Relaxed surfaces of MgTe (F-43m)

Miller indices refer to the conventional cell with roughly a = 6.4 Å. A slab's termination, or an adsorbate's site, needn't be the most stable one. Unless it was free, the lattice is the bulk crystal's, which may come from another functional.

A (100) slab (8 Mg and 8 Te atoms), relaxed in r2SCAN+rVV10:
16
Lattice="6.4413 0 0 0 6.4413 0 0 0 27.2027" pbc="T T F"
Te 1.75 1.75 8.765
Te 4.691 4.691 8.765
Mg 0 0 9.663
Mg 3.221 0 10.29
Mg 0 3.221 10.29
Te 4.862 1.579 11.981
Te 1.579 4.862 11.981
Mg 0 0 13.601
Mg 3.221 3.221 13.601
Te 1.579 1.579 15.222
Te 4.862 4.862 15.222
Mg 3.221 0 16.913
Mg 0 3.221 16.913
Mg 0 0 17.539
Te 4.691 1.75 18.438
Te 1.75 4.691 18.438

A (100) slab with Te4 beyond the crystal's formula (6 Mg and 10 Te atoms), relaxed in r2SCAN+rVV10:
16
Lattice="6.4413 0 0 0 6.4413 0 0 0 30.4234" pbc="T T F"
Te 3.019 3.221 8.989
Te 1.342 1.543 10.395
Te 4.697 4.898 10.395
Mg 3.019 0 11.998
Mg 6.24 3.221 11.998
Te 4.651 1.589 13.603
Te 1.388 4.852 13.603
Mg 3.019 3.221 15.171
Mg 6.24 0 15.252
Te 1.43 1.631 16.821
Te 4.609 4.81 16.821
Mg 3.019 0 18.426
Mg 6.24 3.221 18.426
Te 4.563 1.678 20.028
Te 1.476 4.764 20.028
Te 6.24 0 21.435
